Relaxed structures from a DFT study of these cases:
- Mo(CO)6 adsorbed on a full inhibitor layer of 1,2,4-triazole (bound by triazole + OH* → C2H2N3* + H2O; 2.7 per nm²) on amorphous Al2O3 with 7.2 OH per nm²
- the reaction Mo(CO)6 → Mo(CO)5* + CO at a full inhibitor layer of 1,2,4-triazole (bound by triazole + OH* → C2H2N3* + H2O; 2.7 per nm²) on amorphous Al2O3 with 7.2 OH per nm²
- the reaction [C2H2N3]* + Mo(CO)6 → [C2H2N3]Mo(CO)5* + CO at a full inhibitor layer of 1,2,4-triazole (bound by triazole + OH* → C2H2N3* + H2O; 2.7 per nm²) on amorphous Al2O3 with 7.2 OH per nm²
- Mo(CO)6 adsorbed on a full inhibitor layer of 1,2,4-triazole (bound by triazole + OH* → C2H2N3* + H2O; 2.7 per nm²), less one molecule per cell, on amorphous Al2O3 with 7.2 OH per nm²
- the reaction Mo(CO)6 → Mo(CO)5* + CO at a full inhibitor layer of 1,2,4-triazole (bound by triazole + OH* → C2H2N3* + H2O; 2.7 per nm²), less one molecule per cell, on amorphous Al2O3 with 7.2 OH per nm²
- the reaction [C2H2N3]* + Mo(CO)6 → [C2H2N3]Mo(CO)5* + CO at a full inhibitor layer of 1,2,4-triazole (bound by triazole + OH* → C2H2N3* + H2O; 2.7 per nm²), less one molecule per cell, on amorphous Al2O3 with 7.2 OH per nm²

They can include metastable forms and reference structures, such as a clean host or a free molecule. Learned potentials proposed many of the starting structures, and made any amorphous part.

A slab (Al36C10H16MoN6O65), relaxed in r2SCAN+rVV10 with the first 52 atoms held:
134
Lattice="10.3634 0 0 -0.0736 10.699 0 0 0 30" pbc="T T F"
H 0.559 4.656 6
H 9.607 0.713 6.199
H 5.632 10.403 6.731
O 0.467 5.129 6.829
O 9.748 10.666 6.761
H 9.216 6.821 7.071
O 5.081 10.394 7.52
H 5.85 3.325 7.611
H 1.074 0.032 7.696
O 8.667 6.339 7.703
O 9.895 2.857 7.856
O 7.309 9.059 7.923
O 7.394 1.112 8.008
O 5.21 2.731 8.013
O 2.407 3.369 8.13
Al 9.449 4.684 8.081
Al 1.776 5.05 8.104
O 2.843 6.349 8.106
Al 8.641 10.293 8.097
O 1.708 0.529 8.281
Al 1.059 2.227 8.485
Al 5.694 1.061 8.626
O 7.882 4.029 8.639
O 9.609 8.793 8.656
Al 8.473 2.212 8.85
Al 5.698 9.097 8.78
Al 8.071 7.672 8.858
O 3.776 9.044 9.201
Al 3.864 3.176 9.336
O 0.419 4.942 9.326
O 9.387 0.712 9.424
Al 3.141 7.388 9.432
O 4.031 1.361 9.509
O 6.329 7.542 9.528
Al 2.936 10.63 9.5
O 5.972 10.427 9.972
Al 6.879 4.149 10.114
O 0.801 2.328 10.245
O 5.134 4.168 10.174
Al 10.305 8.272 10.16
O 1.593 7.613 10.329
O 9.011 7.104 10.36
O 7.605 2.534 10.503
O 2.728 4.054 10.619
Al 0.226 0.58 10.739
O 4.096 6.629 10.674
Al 0.954 4.024 10.781
O 1.936 10.629 10.955
O 7.274 5.504 11.122
Al 5.875 6.843 11.183
O 9.971 9.604 11.252
Al 4.009 4.947 11.604
Al 5.884 10.127 11.636
Al 8.883 5.927 11.685
O 10.085 4.591 11.952
Al 8.006 1.815 12.097
Al 1.999 7.301 12.106
O 6.383 8.44 12.146
O 9.727 1.301 12.206
O 4.395 10.549 12.494
O 6.903 0.528 12.585
O 2.486 5.666 12.573
O 5.246 5.972 12.617
Al 2.561 10.442 12.71
O 4.503 3.579 12.774
O 0.296 7.523 12.751
Al 10.09 9.211 12.92
O 2.76 8.565 13.076
O 7.595 3.095 13.197
O 2.308 1.495 13.307
O 8.681 6.031 13.481
O 0.89 10.29 13.555
Al 0.403 1.281 13.704
Al 5.998 3.355 13.79
Al 9.801 4.432 13.813
Al 7.048 8.501 13.807
Al 3.497 2.617 13.872
Al 5.357 0.249 14.034
O 8.783 8.868 14.051
O 0.157 2.911 14.31
Al 2.349 5.348 14.32
Al 5.156 6.14 14.321
O 5.089 1.921 14.505
Al 10.074 7.067 14.503
O 0.647 5.556 14.563
O 6.523 7.153 14.769
O 6.552 9.914 14.759
O 2.853 3.823 14.936
O 6.089 4.74 14.916
O 3.536 6.602 14.862
Al 2.907 8.37 14.941
O 3.788 10.101 14.881
O 9.354 0.895 15.002
Al 7.689 5.696 15.04
O 1.047 8.12 15.245
O 8.708 4.265 15.303
Al 8.177 10.319 15.513
Al 9.244 2.611 15.627
H 3.762 10.288 15.831
O 8.914 6.785 15.896
H 1.889 3.417 16.069
H 0.868 8.376 16.158
H 8.701 7.641 16.355
N 7.686 2.16 16.732
O 3.245 8.52 16.697
N 7.303 0.855 16.755
O 8.728 9.193 16.753
N 1.404 3.2 17.008
O 1.864 0.325 17.102
N 0.119 2.8 17.137
H 3.428 7.683 17.125
C 6.203 0.81 17.504
C 6.786 2.813 17.473
H 6.835 3.879 17.627
H 8.481 9.421 17.652
H 5.598 10.585 17.689
N 5.847 2.011 17.98
C 1.696 10.47 18.098
C 1.946 3.233 18.221
O 0.816 6.774 18.302
C 10.326 2.622 18.449
H 2.981 3.493 18.383
H 9.386 2.302 18.871
C 1.031 7.75 18.858
N 1.068 2.877 19.158
O 4.575 8.679 19.663
C 3.472 8.957 19.754
O 8.787 10.358 19.798
Mo 1.48 9.47 19.876
C 9.886 10.037 19.868
C 2.101 0.425 20.994
C 1.243 8.435 21.638
O 2.442 1.283 21.66
O 1.097 7.86 22.613

A slab (Al36C10H16MoN6O65), relaxed in r2SCAN+rVV10 with the first 52 atoms held:
134
Lattice="10.3634 0 0 -0.0736 10.699 0 0 0 30" pbc="T T F"
H 0.559 4.656 6
H 9.607 0.713 6.199
H 5.632 10.403 6.731
O 0.467 5.129 6.829
O 9.748 10.666 6.761
H 9.216 6.821 7.071
O 5.081 10.394 7.52
H 5.85 3.325 7.611
H 1.074 0.032 7.696
O 8.667 6.339 7.703
O 9.895 2.857 7.856
O 7.309 9.059 7.923
O 7.394 1.112 8.008
O 5.21 2.731 8.013
O 2.407 3.369 8.13
Al 9.449 4.684 8.081
Al 1.776 5.05 8.104
O 2.843 6.349 8.106
Al 8.641 10.293 8.097
O 1.708 0.529 8.281
Al 1.059 2.227 8.485
Al 5.694 1.061 8.626
O 7.882 4.029 8.639
O 9.609 8.793 8.656
Al 8.473 2.212 8.85
Al 5.698 9.097 8.78
Al 8.071 7.672 8.858
O 3.776 9.044 9.201
Al 3.864 3.176 9.336
O 0.419 4.942 9.326
O 9.387 0.712 9.424
Al 3.141 7.388 9.432
O 4.031 1.361 9.509
O 6.329 7.542 9.528
Al 2.936 10.63 9.5
O 5.972 10.427 9.972
Al 6.879 4.149 10.114
O 0.801 2.328 10.245
O 5.134 4.168 10.174
Al 10.305 8.272 10.16
O 1.593 7.613 10.329
O 9.011 7.104 10.36
O 7.605 2.534 10.503
O 2.728 4.054 10.619
Al 0.226 0.58 10.739
O 4.096 6.629 10.674
Al 0.954 4.024 10.781
O 1.936 10.629 10.955
O 7.274 5.504 11.122
Al 5.875 6.843 11.183
O 9.971 9.604 11.252
Al 4.009 4.947 11.604
Al 5.885 10.131 11.636
Al 8.885 5.928 11.688
O 10.083 4.588 11.951
Al 8.009 1.818 12.097
Al 1.998 7.293 12.106
O 6.38 8.44 12.141
O 9.728 1.306 12.194
O 4.395 10.545 12.496
O 6.903 0.533 12.583
O 2.492 5.663 12.583
O 5.24 5.978 12.625
O 0.281 7.504 12.732
Al 2.561 10.435 12.706
O 4.52 3.572 12.759
Al 10.095 9.199 12.917
O 2.744 8.564 13.079
O 7.614 3.101 13.207
O 2.312 1.49 13.304
O 8.674 6.01 13.492
O 0.887 10.289 13.551
Al 0.399 1.281 13.685
Al 6.007 3.354 13.786
Al 9.79 4.423 13.814
Al 7.04 8.489 13.8
Al 3.508 2.615 13.85
Al 5.355 0.242 14.04
O 8.776 8.857 14.036
O 0.155 2.907 14.301
Al 2.348 5.347 14.336
Al 5.148 6.145 14.334
O 5.096 1.919 14.499
Al 10.064 7.05 14.489
O 0.643 5.547 14.556
O 6.527 7.147 14.771
O 6.557 9.905 14.754
O 2.865 3.815 14.923
O 6.086 4.735 14.915
O 3.525 6.618 14.882
O 3.81 10.089 14.888
O 9.338 0.888 14.954
Al 2.876 8.377 14.956
Al 7.682 5.685 15.063
O 1.01 8.115 15.224
O 8.721 4.257 15.343
Al 8.191 10.301 15.479
Al 9.252 2.588 15.618
H 3.784 10.231 15.849
O 8.922 6.778 15.898
H 1.957 3.222 16.016
H 0.778 8.521 16.069
H 8.72 7.642 16.344
N 7.695 2.132 16.722
O 3.12 8.657 16.704
O 8.809 9.199 16.71
N 7.333 0.819 16.761
N 1.531 2.773 16.903
N 0.213 2.511 17.074
H 3.021 7.918 17.303
C 6.767 2.783 17.426
C 6.217 0.772 17.486
H 6.779 3.853 17.544
H 8.748 9.515 17.612
H 5.615 10.545 17.67
O 0.959 5.672 17.757
N 5.83 1.975 17.929
O 6.744 6.3 17.871
C 2.164 2.453 18.029
H 3.235 2.56 18.143
C 0.138 2.027 18.316
C 0.133 5.821 18.529
C 7.599 6.287 18.636
H 9.566 1.704 18.744
N 1.318 1.981 18.945
O 9.576 9.333 19.706
C 9.436 8.202 19.808
Mo 9.102 6.194 20.012
C 8.663 4.204 20.3
O 8.368 3.121 20.506
C 0.271 6.041 21.386
C 7.785 6.637 21.52
O 1.122 5.942 22.137
O 7.052 6.9 22.354

A slab (Al36C10H16MoN6O65), relaxed in r2SCAN+rVV10 with the first 52 atoms held:
134
Lattice="10.3634 0 0 -0.0736 10.699 0 0 0 30" pbc="T T F"
H 0.559 4.656 6
H 9.607 0.713 6.199
H 5.632 10.403 6.731
O 0.467 5.129 6.829
O 9.748 10.666 6.761
H 9.216 6.821 7.071
O 5.081 10.394 7.52
H 5.85 3.325 7.611
H 1.074 0.032 7.696
O 8.667 6.339 7.703
O 9.895 2.857 7.856
O 7.309 9.059 7.923
O 7.394 1.112 8.008
O 5.21 2.731 8.013
O 2.407 3.369 8.13
Al 9.449 4.684 8.081
Al 1.776 5.05 8.104
O 2.843 6.349 8.106
Al 8.641 10.293 8.097
O 1.708 0.529 8.281
Al 1.059 2.227 8.485
Al 5.694 1.061 8.626
O 7.882 4.029 8.639
O 9.609 8.793 8.656
Al 8.473 2.212 8.85
Al 5.698 9.097 8.78
Al 8.071 7.672 8.858
O 3.776 9.044 9.201
Al 3.864 3.176 9.336
O 0.419 4.942 9.326
O 9.387 0.712 9.424
Al 3.141 7.388 9.432
O 4.031 1.361 9.509
O 6.329 7.542 9.528
Al 2.936 10.63 9.5
O 5.972 10.427 9.972
Al 6.879 4.149 10.114
O 0.801 2.328 10.245
O 5.134 4.168 10.174
Al 10.305 8.272 10.16
O 1.593 7.613 10.329
O 9.011 7.104 10.36
O 7.605 2.534 10.503
O 2.728 4.054 10.619
Al 0.226 0.58 10.739
O 4.096 6.629 10.674
Al 0.954 4.024 10.781
O 1.936 10.629 10.955
O 7.274 5.504 11.122
Al 5.875 6.843 11.183
O 9.971 9.604 11.252
Al 4.009 4.947 11.604
Al 5.885 10.13 11.636
Al 8.885 5.928 11.688
O 10.083 4.589 11.951
Al 8.008 1.818 12.097
Al 1.998 7.293 12.106
O 6.381 8.44 12.141
O 9.727 1.306 12.194
O 4.395 10.545 12.495
O 6.901 0.534 12.584
O 2.492 5.663 12.584
O 5.24 5.978 12.625
O 0.281 7.502 12.73
Al 2.561 10.435 12.706
O 4.519 3.572 12.759
Al 10.097 9.197 12.917
O 2.744 8.564 13.079
O 7.613 3.101 13.206
O 2.312 1.49 13.305
O 8.673 6.01 13.492
O 0.887 10.289 13.552
Al 0.399 1.281 13.685
Al 6.006 3.354 13.786
Al 9.79 4.424 13.814
Al 7.043 8.489 13.8
Al 3.508 2.615 13.851
Al 5.358 0.242 14.038
O 8.779 8.85 14.036
O 0.156 2.908 14.3
Al 2.347 5.348 14.336
Al 5.147 6.145 14.335
O 5.096 1.919 14.498
Al 10.061 7.052 14.489
O 0.642 5.549 14.557
O 6.526 7.148 14.771
O 6.561 9.906 14.754
O 2.864 3.816 14.923
O 6.085 4.736 14.915
O 3.524 6.619 14.883
O 3.815 10.087 14.888
O 9.339 0.888 14.955
Al 2.875 8.378 14.957
Al 7.681 5.684 15.064
O 1.009 8.115 15.223
O 8.72 4.257 15.343
Al 8.192 10.303 15.484
Al 9.253 2.589 15.619
H 3.789 10.23 15.848
O 8.92 6.777 15.899
H 1.958 3.226 16.016
H 0.771 8.532 16.062
H 8.719 7.64 16.346
N 7.695 2.132 16.723
O 3.119 8.661 16.704
O 8.815 9.2 16.711
N 7.334 0.819 16.765
N 1.53 2.782 16.905
N 0.213 2.517 17.076
H 3.003 7.927 17.307
C 6.767 2.784 17.426
C 6.218 0.772 17.49
H 6.779 3.854 17.541
H 8.758 9.517 17.613
H 5.616 10.546 17.675
O 0.943 5.679 17.783
N 5.83 1.977 17.931
O 6.724 6.298 17.857
C 2.162 2.472 18.035
H 3.233 2.583 18.15
C 0.137 2.043 18.321
C 0.111 5.835 18.545
C 7.57 6.289 18.63
H 9.565 1.72 18.749
N 1.315 2.004 18.953
O 9.548 9.343 19.712
C 9.404 8.212 19.813
Mo 9.066 6.206 20.016
C 8.63 4.215 20.302
O 8.339 3.13 20.504
C 0.214 6.048 21.411
C 7.73 6.659 21.505
O 1.054 5.951 22.175
O 6.992 6.921 22.334

A slab (Al36C10H16MoN6O65), relaxed in r2SCAN+rVV10 with the first 52 atoms held:
134
Lattice="10.3634 0 0 -0.0736 10.699 0 0 0 30" pbc="T T F"
H 0.559 4.656 6
H 9.607 0.713 6.199
H 5.632 10.403 6.731
O 0.467 5.129 6.829
O 9.748 10.666 6.761
H 9.216 6.821 7.071
O 5.081 10.394 7.52
H 5.85 3.325 7.611
H 1.074 0.032 7.696
O 8.667 6.339 7.703
O 9.895 2.857 7.856
O 7.309 9.059 7.923
O 7.394 1.112 8.008
O 5.21 2.731 8.013
O 2.407 3.369 8.13
Al 9.449 4.684 8.081
Al 1.776 5.05 8.104
O 2.843 6.349 8.106
Al 8.641 10.293 8.097
O 1.708 0.529 8.281
Al 1.059 2.227 8.485
Al 5.694 1.061 8.626
O 7.882 4.029 8.639
O 9.609 8.793 8.656
Al 8.473 2.212 8.85
Al 5.698 9.097 8.78
Al 8.071 7.672 8.858
O 3.776 9.044 9.201
Al 3.864 3.176 9.336
O 0.419 4.942 9.326
O 9.387 0.712 9.424
Al 3.141 7.388 9.432
O 4.031 1.361 9.509
O 6.329 7.542 9.528
Al 2.936 10.63 9.5
O 5.972 10.427 9.972
Al 6.879 4.149 10.114
O 0.801 2.328 10.245
O 5.134 4.168 10.174
Al 10.305 8.272 10.16
O 1.593 7.613 10.329
O 9.011 7.104 10.36
O 7.605 2.534 10.503
O 2.728 4.054 10.619
Al 0.226 0.58 10.739
O 4.096 6.629 10.674
Al 0.954 4.024 10.781
O 1.936 10.629 10.955
O 7.274 5.504 11.122
Al 5.875 6.843 11.183
O 9.971 9.604 11.252
Al 4.009 4.947 11.604
Al 5.875 10.125 11.639
Al 8.883 5.925 11.685
O 10.09 4.591 11.953
Al 8.006 1.815 12.101
Al 2.005 7.303 12.106
O 9.729 1.301 12.213
O 6.381 8.444 12.154
O 4.388 10.54 12.521
O 6.89 0.53 12.587
O 2.496 5.672 12.577
O 5.246 5.969 12.612
O 0.309 7.524 12.742
Al 2.548 10.447 12.698
O 4.503 3.574 12.777
Al 10.091 9.209 12.914
O 2.759 8.571 13.086
O 7.589 3.098 13.191
O 2.319 1.482 13.323
O 8.684 6.031 13.477
O 0.887 10.288 13.551
Al 0.397 1.278 13.728
Al 5.998 3.35 13.794
Al 9.811 4.436 13.816
Al 7.068 8.506 13.813
Al 3.497 2.617 13.885
Al 5.376 0.246 14.039
O 8.805 8.825 14.039
O 0.175 2.917 14.323
Al 2.351 5.348 14.322
Al 5.169 6.137 14.314
O 5.087 1.911 14.513
Al 10.066 7.085 14.49
O 0.651 5.571 14.56
O 6.524 7.159 14.766
O 6.58 9.926 14.77
O 2.867 3.834 14.941
O 6.097 4.742 14.911
O 3.551 6.607 14.866
Al 2.902 8.352 14.937
O 9.326 0.921 15.002
Al 7.697 5.7 15.044
O 3.874 9.992 14.968
O 8.72 4.275 15.299
O 1.068 8.114 15.26
Al 8.15 10.376 15.569
Al 9.27 2.636 15.657
O 8.92 6.791 15.889
H 3.956 10.155 15.918
H 1.889 3.437 16.126
H 0.888 8.284 16.2
O 1.497 0.499 16.366
H 8.709 7.642 16.355
N 7.702 2.217 16.745
O 8.7 9.203 16.746
N 7.298 0.917 16.792
O 3.246 8.323 16.781
H 3.56 7.439 16.984
N 1.427 3.192 17.056
N 0.134 2.812 17.18
C 1.545 10.467 17.247
C 6.185 0.911 17.524
C 6.801 2.901 17.453
H 6.867 3.969 17.592
H 8.599 9.417 17.675
H 5.579 10.696 17.743
O 6.142 6.818 17.866
N 5.838 2.128 17.959
C 6.169 7.911 18.143
C 2.015 3.05 18.241
H 3.065 3.254 18.398
C 0.02 2.474 18.467
C 0.505 7.823 18.507
Mo 2.103 9.086 18.613
O 9.938 7.18 18.716
H 9.451 2.129 18.887
N 1.157 2.606 19.157
C 3.472 10.387 19.391
C 3.012 7.654 19.764
O 4.193 0.406 20.006
C 0.991 9.823 20.06
O 3.563 6.856 20.371
O 0.297 10.253 20.872

A slab (Al36C9H16MoN6O64), relaxed in r2SCAN+rVV10 with the first 52 atoms held:
132
Lattice="10.3634 0 0 -0.0736 10.699 0 0 0 30" pbc="T T F"
H 0.559 4.656 6
H 9.607 0.713 6.199
H 5.632 10.403 6.731
O 0.467 5.129 6.829
O 9.748 10.666 6.761
H 9.216 6.821 7.071
O 5.081 10.394 7.52
H 5.85 3.325 7.611
H 1.074 0.032 7.696
O 8.667 6.339 7.703
O 9.895 2.857 7.856
O 7.309 9.059 7.923
O 7.394 1.112 8.008
O 5.21 2.731 8.013
O 2.407 3.369 8.13
Al 9.449 4.684 8.081
Al 1.776 5.05 8.104
O 2.843 6.349 8.106
Al 8.641 10.293 8.097
O 1.708 0.529 8.281
Al 1.059 2.227 8.485
Al 5.694 1.061 8.626
O 7.882 4.029 8.639
O 9.609 8.793 8.656
Al 8.473 2.212 8.85
Al 5.698 9.097 8.78
Al 8.071 7.672 8.858
O 3.776 9.044 9.201
Al 3.864 3.176 9.336
O 0.419 4.942 9.326
O 9.387 0.712 9.424
Al 3.141 7.388 9.432
O 4.031 1.361 9.509
O 6.329 7.542 9.528
Al 2.936 10.63 9.5
O 5.972 10.427 9.972
Al 6.879 4.149 10.114
O 0.801 2.328 10.245
O 5.134 4.168 10.174
Al 10.305 8.272 10.16
O 1.593 7.613 10.329
O 9.011 7.104 10.36
O 7.605 2.534 10.503
O 2.728 4.054 10.619
Al 0.226 0.58 10.739
O 4.096 6.629 10.674
Al 0.954 4.024 10.781
O 1.936 10.629 10.955
O 7.274 5.504 11.122
Al 5.875 6.843 11.183
O 9.971 9.604 11.252
Al 4.009 4.947 11.604
Al 5.876 10.124 11.638
Al 8.883 5.924 11.685
O 10.091 4.591 11.953
Al 8.006 1.816 12.101
Al 2.004 7.304 12.106
O 9.729 1.301 12.213
O 6.382 8.443 12.155
O 4.388 10.541 12.515
O 6.889 0.532 12.586
O 2.497 5.674 12.58
O 5.247 5.97 12.613
O 0.307 7.525 12.744
Al 2.549 10.446 12.699
O 4.502 3.575 12.777
Al 10.089 9.209 12.914
O 2.759 8.571 13.086
O 7.588 3.1 13.19
O 2.318 1.484 13.32
O 8.683 6.03 13.476
O 0.886 10.288 13.55
Al 0.398 1.278 13.728
Al 5.996 3.351 13.792
Al 9.813 4.435 13.817
Al 7.066 8.504 13.816
Al 3.495 2.619 13.884
Al 5.377 0.249 14.033
O 8.802 8.827 14.04
O 0.175 2.916 14.324
Al 2.352 5.352 14.326
Al 5.167 6.137 14.315
O 5.086 1.913 14.511
Al 10.067 7.086 14.492
O 0.651 5.571 14.561
O 6.522 7.157 14.772
O 6.576 9.926 14.767
O 2.868 3.837 14.942
O 6.096 4.741 14.913
O 3.552 6.612 14.871
Al 2.904 8.356 14.939
O 9.321 0.921 15
Al 7.697 5.699 15.039
O 3.867 10.004 14.954
O 8.719 4.273 15.298
O 1.07 8.114 15.261
Al 8.149 10.372 15.565
Al 9.271 2.634 15.658
O 8.917 6.79 15.887
H 3.936 10.173 15.904
H 1.887 3.441 16.127
H 0.889 8.287 16.201
O 1.488 0.517 16.323
H 8.7 7.639 16.356
O 8.694 9.201 16.746
N 7.292 0.915 16.785
N 7.706 2.212 16.752
O 3.249 8.361 16.783
H 3.65 7.521 17.012
N 1.426 3.193 17.056
N 0.134 2.812 17.181
C 1.513 10.48 17.203
C 6.176 0.912 17.514
C 6.808 2.896 17.464
H 6.886 3.961 17.615
H 5.626 0.003 17.716
H 8.618 9.415 17.677
N 5.838 2.127 17.96
C 2.018 3.044 18.239
H 3.068 3.245 18.395
C 0.023 2.467 18.467
C 0.531 7.779 18.477
Mo 2.066 9.122 18.592
O 10.005 7.08 18.681
H 9.456 2.118 18.888
N 1.162 2.594 19.155
C 3.381 10.475 19.367
C 2.997 7.744 19.792
O 4.075 0.522 19.977
C 0.898 9.847 20
O 3.555 6.981 20.435
O 0.165 10.274 20.779

A slab (Al36C4H16N6O59), relaxed in r2SCAN+rVV10 with the first 52 atoms held:
121
Lattice="10.3634 0 0 -0.0736 10.699 0 0 0 27.5" pbc="T T F"
H 0.559 4.656 6
H 9.607 0.713 6.199
H 5.632 10.403 6.731
O 0.467 5.129 6.829
O 9.748 10.666 6.761
H 9.216 6.821 7.071
O 5.081 10.394 7.52
H 5.85 3.325 7.611
H 1.074 0.032 7.696
O 8.667 6.339 7.703
O 9.895 2.857 7.856
O 7.309 9.059 7.923
O 7.394 1.112 8.008
O 5.21 2.731 8.013
O 2.407 3.369 8.13
Al 9.449 4.684 8.081
Al 1.776 5.05 8.104
O 2.843 6.349 8.106
Al 8.641 10.293 8.097
O 1.708 0.529 8.281
Al 1.059 2.227 8.485
Al 5.694 1.061 8.626
O 7.882 4.029 8.639
O 9.609 8.793 8.656
Al 8.473 2.212 8.85
Al 5.698 9.097 8.78
Al 8.071 7.672 8.858
O 3.776 9.044 9.201
Al 3.864 3.176 9.336
O 0.419 4.942 9.326
O 9.387 0.712 9.424
Al 3.141 7.388 9.432
O 4.031 1.361 9.509
O 6.329 7.542 9.528
Al 2.936 10.63 9.5
O 5.972 10.427 9.972
Al 6.879 4.149 10.114
O 0.801 2.328 10.245
O 5.134 4.168 10.174
Al 10.305 8.272 10.16
O 1.593 7.613 10.329
O 9.011 7.104 10.36
O 7.605 2.534 10.503
O 2.728 4.054 10.619
Al 0.226 0.58 10.739
O 4.096 6.629 10.674
Al 0.954 4.024 10.781
O 1.936 10.629 10.955
O 7.274 5.504 11.122
Al 5.875 6.843 11.183
O 9.971 9.604 11.252
Al 4.009 4.947 11.604
Al 5.886 10.125 11.635
Al 8.886 5.929 11.688
O 10.085 4.589 11.952
Al 8.004 1.818 12.097
Al 1.994 7.292 12.105
O 6.385 8.439 12.147
O 9.725 1.306 12.197
O 4.395 10.545 12.488
O 6.898 0.531 12.586
O 2.49 5.663 12.582
O 5.239 5.978 12.626
O 0.28 7.498 12.727
Al 2.563 10.435 12.706
O 4.513 3.574 12.759
Al 10.098 9.193 12.917
O 2.739 8.564 13.078
O 7.6 3.103 13.195
O 2.311 1.489 13.305
O 8.671 6.012 13.488
O 0.885 10.289 13.554
Al 0.399 1.281 13.688
Al 5.999 3.357 13.784
Al 9.797 4.424 13.814
Al 7.049 8.489 13.808
Al 3.504 2.616 13.851
Al 5.365 0.247 14.028
O 8.789 8.829 14.041
O 0.166 2.908 14.305
Al 2.342 5.352 14.333
Al 5.14 6.149 14.333
O 5.094 1.921 14.496
Al 10.043 7.06 14.496
O 0.638 5.557 14.563
O 6.519 7.148 14.776
O 6.567 9.911 14.758
O 2.864 3.821 14.922
O 6.079 4.738 14.917
O 3.518 6.624 14.883
O 3.82 10.09 14.874
O 9.341 0.894 14.974
Al 7.679 5.677 15.048
Al 2.869 8.384 14.955
O 1.001 8.116 15.23
O 8.715 4.248 15.321
Al 8.177 10.324 15.512
Al 9.269 2.598 15.635
H 3.782 10.241 15.833
O 8.898 6.762 15.908
H 1.971 3.233 16.023
H 0.754 8.553 16.055
H 8.694 7.62 16.359
O 3.123 8.69 16.696
O 8.791 9.203 16.724
N 7.314 0.854 16.765
N 7.721 2.154 16.76
N 1.542 2.803 16.919
N 0.22 2.561 17.097
H 2.939 8.001 17.334
C 6.195 0.827 17.487
C 6.817 2.818 17.482
H 6.881 3.882 17.645
H 8.663 9.444 17.642
H 5.561 10.614 17.65
N 5.851 2.031 17.962
C 2.173 2.487 18.049
H 3.245 2.581 18.16
C 0.142 2.104 18.348
H 9.562 1.819 18.787
N 1.322 2.041 18.972

A slab (Al36C10H16MoN6O65), relaxed in r2SCAN+rVV10 with the first 52 atoms held:
134
Lattice="10.3634 0 0 -0.0736 10.699 0 0 0 30" pbc="T T F"
H 0.559 4.656 6
H 9.607 0.713 6.199
H 5.632 10.403 6.731
O 0.467 5.129 6.829
O 9.748 10.666 6.761
H 9.216 6.821 7.071
O 5.081 10.394 7.52
H 5.85 3.325 7.611
H 1.074 0.032 7.696
O 8.667 6.339 7.703
O 9.895 2.857 7.856
O 7.309 9.059 7.923
O 7.394 1.112 8.008
O 5.21 2.731 8.013
O 2.407 3.369 8.13
Al 9.449 4.684 8.081
Al 1.776 5.05 8.104
O 2.843 6.349 8.106
Al 8.641 10.293 8.097
O 1.708 0.529 8.281
Al 1.059 2.227 8.485
Al 5.694 1.061 8.626
O 7.882 4.029 8.639
O 9.609 8.793 8.656
Al 8.473 2.212 8.85
Al 5.698 9.097 8.78
Al 8.071 7.672 8.858
O 3.776 9.044 9.201
Al 3.864 3.176 9.336
O 0.419 4.942 9.326
O 9.387 0.712 9.424
Al 3.141 7.388 9.432
O 4.031 1.361 9.509
O 6.329 7.542 9.528
Al 2.936 10.63 9.5
O 5.972 10.427 9.972
Al 6.879 4.149 10.114
O 0.801 2.328 10.245
O 5.134 4.168 10.174
Al 10.305 8.272 10.16
O 1.593 7.613 10.329
O 9.011 7.104 10.36
O 7.605 2.534 10.503
O 2.728 4.054 10.619
Al 0.226 0.58 10.739
O 4.096 6.629 10.674
Al 0.954 4.024 10.781
O 1.936 10.629 10.955
O 7.274 5.504 11.122
Al 5.875 6.843 11.183
O 9.971 9.604 11.252
Al 4.009 4.947 11.604
Al 5.891 10.129 11.635
Al 8.878 5.93 11.705
O 10.08 4.591 11.949
Al 8.012 1.822 12.097
Al 2.004 7.296 12.101
O 6.383 8.438 12.141
O 9.724 1.298 12.195
O 4.394 10.554 12.478
O 6.893 0.547 12.583
O 2.49 5.657 12.578
O 5.245 5.975 12.616
Al 2.562 10.428 12.715
O 4.498 3.602 12.794
O 0.299 7.517 12.751
Al 10.09 9.209 12.92
O 2.769 8.551 13.075
O 7.624 3.12 13.193
O 2.3 1.496 13.283
O 8.678 6.008 13.518
O 0.893 10.285 13.558
Al 0.38 1.276 13.699
Al 3.528 2.564 13.818
Al 6.024 3.365 13.792
Al 9.743 4.412 13.821
Al 7.051 8.48 13.8
Al 5.359 0.239 14.024
O 8.771 8.889 14.033
O 0.149 2.909 14.295
Al 2.34 5.366 14.318
Al 5.179 6.137 14.32
O 5.102 1.92 14.485
Al 10.102 7.034 14.491
O 0.648 5.512 14.558
O 6.533 9.891 14.737
O 6.534 7.15 14.785
O 3.763 10.143 14.841
O 2.845 3.781 14.931
O 6.082 4.727 14.918
O 3.547 6.576 14.869
Al 2.918 8.37 14.946
O 9.335 0.892 14.957
Al 7.688 5.695 15.212
O 1.083 8.072 15.254
O 8.723 4.248 15.38
Al 8.17 10.308 15.468
Al 9.297 2.591 15.673
H 2.268 3.364 15.703
H 3.71 10.301 15.799
O 8.995 6.823 15.898
H 0.914 8.245 16.193
H 8.809 7.701 16.351
N 7.305 0.83 16.699
O 3.322 8.636 16.654
O 8.694 9.184 16.717
N 7.738 2.116 16.79
N 1.613 2.581 16.869
N 0.274 2.392 17.072
C 6.857 6.146 17.347
H 3.153 7.959 17.309
C 6.192 0.759 17.424
H 5.556 10.54 17.528
C 6.85 2.732 17.573
H 8.555 9.412 17.637
C 2.222 1.916 17.838
H 6.943 3.771 17.836
H 3.298 1.898 17.961
N 5.87 1.928 17.993
C 0.162 1.622 18.15
O 6.506 6.639 18.292
O 0.772 8.06 18.315
H 9.578 1.299 18.55
N 1.351 1.288 18.659
C 1.056 8.943 19.007
O 4.614 9.721 19.616
C 3.531 10.047 19.813
Mo 1.578 10.41 20.284
C 9.989 10.577 20.854
O 8.89 10.595 21.182
C 2.226 1.174 21.631
C 1.789 9.034 21.689
O 2.551 1.944 22.408
O 1.909 8.228 22.502
